Relaxed structures: P63/mmc Nb2GaC(0001) on F-43m InSb(111)A

9 cells of Nb2GaC(0001) on 4 of InSb(111)A, with [2-1-10] along [10-1]; the film is strained by −1.6% and −1.6% in the plane and +1.4% along its normal. The learned potential PET-MAD placed the film on the substrate, for up to three pairs of terminations. DFT then relaxed up to 6 Å on each side of the interface, with the rest of the substrate held and the rest of the film rigid, and the same atoms of each slab alone.

The interface (18 C, 18 Ga, 24 In, 36 Nb and 24 Sb atoms), relaxed in r2SCAN+rVV10:
120
Lattice="9.2313 0 0 -4.6157 7.9946 0 0 0 50.4" pbc="T T F"
In 9.188 0.015 7.427
Sb -2.288 3.994 9.959
Sb 2.289 3.996 9.965
Sb 0.003 7.962 9.961
Sb 4.62 7.984 10.364
In 2.422 1.385 11.022
In 6.815 1.385 11.021
In 4.617 5.19 11.02
In -0.002 5.319 11.008
Sb 2.308 1.332 13.875
Sb 6.923 1.332 13.875
Sb 0 5.33 13.875
Sb 4.616 5.33 13.875
In 0 2.665 14.817
In 4.616 2.665 14.817
In -2.308 6.662 14.817
In 2.308 6.662 14.817
Sb 0 2.665 17.643
Sb 4.616 2.665 17.643
Sb -2.308 6.662 17.643
Sb 2.308 6.662 17.643
In 0 0 18.586
In 4.616 0 18.586
In -2.308 3.997 18.586
In 2.308 3.997 18.586
Sb 0 0 21.412
Sb 4.616 0 21.412
Sb -2.308 3.997 21.412
Sb 2.308 3.997 21.412
In 2.308 1.332 22.354
In 6.923 1.332 22.354
In 0 5.33 22.354
In 4.616 5.33 22.354
Sb 2.284 1.344 25.246
Sb 6.906 1.401 25.164
Sb -0.064 5.311 25.165
Sb 4.689 5.286 25.159
In 2.318 6.66 25.758
In -0.03 2.683 26.267
In 4.603 2.663 26.265
In -2.313 6.669 26.265
In -0.493 2.946 29.036
In 5.042 2.954 29.043
In -2.346 6.142 29.043
Sb 6.882 0.51 29.149
Sb 0.69 5.771 29.149
Sb 3.856 5.766 29.157
Sb 2.273 1.349 29.284
Nb 6.915 2.222 31.464
Nb -0.778 4.887 31.464
Nb 2.292 4.87 31.506
Nb 5.37 4.891 31.465
Nb 0.752 7.557 31.5
Nb 3.849 7.566 31.506
Nb 0.787 2.207 31.598
Nb 3.792 2.205 31.6
Nb -2.325 7.6 31.6
C 5.375 1.349 32.742
C 8.431 1.346 32.747
C 0.739 4.012 32.747
C 3.839 4.011 32.745
C 6.902 4.006 32.707
C -0.791 6.657 32.742
C 2.29 6.669 32.689
C 5.366 6.656 32.745
C 2.284 1.343 32.85
Nb 0.726 0.443 34.027
Nb 3.845 0.441 34.022
Nb 6.899 0.455 33.986
Nb -0.812 3.13 33.988
Nb 2.285 3.142 34.027
Nb 5.376 3.132 33.991
Nb -2.335 5.765 33.991
Nb 0.745 5.784 33.986
Nb 3.817 5.787 33.985
Ga 0.751 2.228 36.198
Ga 3.828 2.228 36.198
Ga 6.905 2.228 36.198
Ga -0.788 4.893 36.198
Ga 2.289 4.893 36.198
Ga 5.367 4.893 36.198
Ga -2.326 7.558 36.198
Ga 0.751 7.558 36.198
Ga 3.828 7.558 36.198
Nb 0.75 0.451 38.384
Nb 3.827 0.451 38.384
Nb 6.904 0.451 38.384
Nb -0.789 3.116 38.384
Nb 2.288 3.116 38.384
Nb 5.365 3.116 38.384
Nb -2.327 5.781 38.384
Nb 0.75 5.781 38.384
Nb 3.827 5.781 38.384
C 2.287 1.339 39.637
C 5.364 1.339 39.637
C 8.441 1.339 39.637
C 0.749 4.004 39.637
C 3.826 4.004 39.637
C 6.903 4.004 39.637
C -0.79 6.669 39.637
C 2.287 6.669 39.637
C 5.364 6.669 39.637
Nb 0.75 2.228 40.879
Nb 3.827 2.228 40.879
Nb 6.904 2.228 40.879
Nb -0.788 4.893 40.879
Nb 2.289 4.893 40.879
Nb 5.366 4.893 40.879
Nb -2.327 7.558 40.879
Nb 0.75 7.558 40.879
Nb 3.827 7.558 40.879
Ga 0.755 0.449 43.012
Ga 3.832 0.449 43.012
Ga 6.909 0.449 43.012
Ga -0.784 3.114 43.012
Ga 2.293 3.114 43.012
Ga 5.371 3.114 43.012
Ga -2.322 5.779 43.012
Ga 0.755 5.779 43.012
Ga 3.832 5.779 43.012

The strained slab of P63/mmc Nb2GaC(0001) alone (18 C, 18 Ga and 36 Nb atoms), relaxed in r2SCAN+rVV10:
72
Lattice="9.2313 0 0 -4.6157 7.9946 0 0 0 25.6" pbc="T T F"
Nb 0.751 2.226 7.047
Nb 3.828 2.225 7.047
Nb 6.905 2.226 7.047
Nb -0.788 4.89 7.047
Nb 2.289 4.891 7.047
Nb 5.366 4.891 7.047
Nb -2.326 7.555 7.047
Nb 0.751 7.555 7.047
Nb 3.828 7.555 7.047
C 2.282 1.342 8.23
C 5.359 1.342 8.23
C 8.436 1.342 8.23
C 0.743 4.007 8.23
C 3.82 4.006 8.23
C 6.898 4.007 8.23
C -0.795 6.671 8.23
C 2.282 6.671 8.23
C 5.359 6.672 8.23
Nb 0.742 0.455 9.501
Nb 3.819 0.455 9.501
Nb 6.896 0.455 9.501
Nb -0.797 3.119 9.501
Nb 2.28 3.119 9.501
Nb 5.357 3.119 9.501
Nb -2.335 5.784 9.501
Nb 0.742 5.784 9.501
Nb 3.819 5.784 9.5
Ga 0.746 2.23 11.703
Ga 3.823 2.23 11.703
Ga 6.9 2.23 11.703
Ga -0.793 4.894 11.703
Ga 2.284 4.894 11.703
Ga 5.362 4.894 11.703
Ga -2.331 7.559 11.703
Ga 0.746 7.559 11.703
Ga 3.823 7.559 11.703
Nb 0.745 0.453 13.889
Nb 3.822 0.453 13.889
Nb 6.899 0.453 13.889
Nb -0.794 3.118 13.889
Nb 2.283 3.118 13.889
Nb 5.36 3.118 13.889
Nb -2.333 5.782 13.889
Nb 0.745 5.782 13.889
Nb 3.822 5.782 13.889
C 2.282 1.341 15.142
C 5.359 1.341 15.142
C 8.436 1.341 15.142
C 0.744 4.006 15.142
C 3.821 4.006 15.142
C 6.898 4.006 15.142
C -0.795 6.67 15.142
C 2.282 6.67 15.142
C 5.359 6.67 15.142
Nb 0.745 2.229 16.384
Nb 3.822 2.229 16.384
Nb 6.899 2.229 16.384
Nb -0.794 4.894 16.384
Nb 2.283 4.894 16.384
Nb 5.361 4.894 16.384
Nb -2.332 7.559 16.384
Nb 0.745 7.559 16.384
Nb 3.822 7.559 16.384
Ga 0.75 0.45 18.517
Ga 3.827 0.45 18.517
Ga 6.904 0.45 18.517
Ga -0.789 3.115 18.517
Ga 2.288 3.115 18.517
Ga 5.365 3.115 18.517
Ga -2.327 5.78 18.517
Ga 0.75 5.78 18.517
Ga 3.827 5.78 18.517

The interface (18 C, 18 Ga, 24 In, 36 Nb and 24 Sb atoms), relaxed in r2SCAN+rVV10:
120
Lattice="9.2313 0 0 -4.6157 7.9946 0 0 0 48" pbc="T T F"
Sb 4.703 0.044 6.67
Sb 9.156 0.042 6.674
Sb 6.927 3.902 6.671
In 2.316 0.722 7.961
In 6.93 1.331 7.967
In -0.515 5.628 7.957
In 5.147 5.63 7.963
Sb 2.31 1.347 10.717
Sb 0.013 5.321 10.718
Sb 4.603 5.32 10.719
Sb 6.924 1.331 10.781
In 0 2.665 11.676
In 4.616 2.665 11.676
In -2.308 6.662 11.676
In 2.308 6.662 11.676
Sb 0 2.665 14.502
Sb 4.616 2.665 14.502
Sb -2.308 6.662 14.502
Sb 2.308 6.662 14.502
In 0 0 15.444
In 4.616 0 15.444
In -2.308 3.997 15.444
In 2.308 3.997 15.444
Sb 0 0 18.271
Sb 4.616 0 18.271
Sb -2.308 3.997 18.271
Sb 2.308 3.997 18.271
In 2.308 1.332 19.213
In 6.923 1.332 19.213
In 0 5.33 19.213
In 4.616 5.33 19.213
Sb 2.308 1.332 22.04
Sb 6.923 1.332 22.04
Sb 0 5.33 22.04
Sb 4.616 5.33 22.04
In 4.619 2.663 22.618
In -2.275 6.643 22.737
In 0.02 2.726 23.277
In 2.265 6.615 23.277
In 1.604 4.405 25.166
Sb -3.003 7.069 25.43
Sb 6.167 0.033 27.446
Sb 7.679 2.647 27.446
In 9.189 0.027 27.521
In 3.107 0.299 27.463
Sb 3.233 3.47 27.541
In 5.918 5.162 27.462
Sb 0.137 5.258 27.608
Nb -1.513 4.422 29.83
Nb 0.036 7.105 29.83
Nb 0.019 1.798 29.884
Nb 3.087 1.811 29.888
Nb 6.17 1.774 29.869
Nb 1.602 4.412 29.894
Nb 4.597 4.426 29.888
Nb -3.089 7.12 29.893
Nb 3.074 7.09 29.885
C 1.547 0.893 31.111
C 4.62 0.888 31.094
C 7.703 0.89 31.07
C 0.012 3.563 31.101
C 6.162 3.56 31.094
C -1.532 6.221 31.062
C 1.542 6.213 31.101
C 4.622 6.219 31.111
C 3.103 3.545 31.17
Nb -3.061 5.334 32.348
Nb -0.012 5.343 32.337
Nb -1.528 7.989 32.348
Nb -0.001 0.007 32.354
Nb 6.152 0.001 32.352
Nb -1.534 2.677 32.352
Nb 1.54 2.667 32.365
Nb 4.641 2.658 32.367
Nb 3.081 5.338 32.365
Ga 0.007 1.78 34.551
Ga 3.084 1.78 34.551
Ga 6.161 1.78 34.551
Ga -1.531 4.444 34.551
Ga 1.546 4.444 34.551
Ga 4.623 4.444 34.551
Ga -3.07 7.109 34.551
Ga 0.007 7.109 34.551
Ga 3.084 7.109 34.551
Nb 0.006 0.003 36.737
Nb 3.083 0.003 36.737
Nb 6.16 0.003 36.737
Nb -1.532 2.668 36.737
Nb 1.545 2.668 36.737
Nb 4.622 2.668 36.737
Nb -3.071 5.332 36.737
Nb 0.006 5.332 36.737
Nb 3.083 5.332 36.737
C 1.544 0.891 37.99
C 4.621 0.891 37.99
C 7.698 0.891 37.99
C 0.005 3.556 37.99
C 3.082 3.556 37.99
C 6.159 3.556 37.99
C -1.533 6.221 37.99
C 1.544 6.221 37.99
C 4.621 6.221 37.99
Nb 0.006 1.779 39.233
Nb 3.084 1.779 39.233
Nb 6.161 1.779 39.233
Nb -1.532 4.444 39.233
Nb 1.545 4.444 39.233
Nb 4.622 4.444 39.233
Nb -3.071 7.109 39.233
Nb 0.007 7.109 39.233
Nb 3.084 7.109 39.233
Ga 0.011 0 41.365
Ga 3.088 0 41.365
Ga 6.165 0 41.365
Ga -1.527 2.665 41.365
Ga 1.55 2.665 41.365
Ga 4.627 2.665 41.365
Ga -3.066 5.33 41.365
Ga 0.011 5.33 41.365
Ga 3.088 5.33 41.365
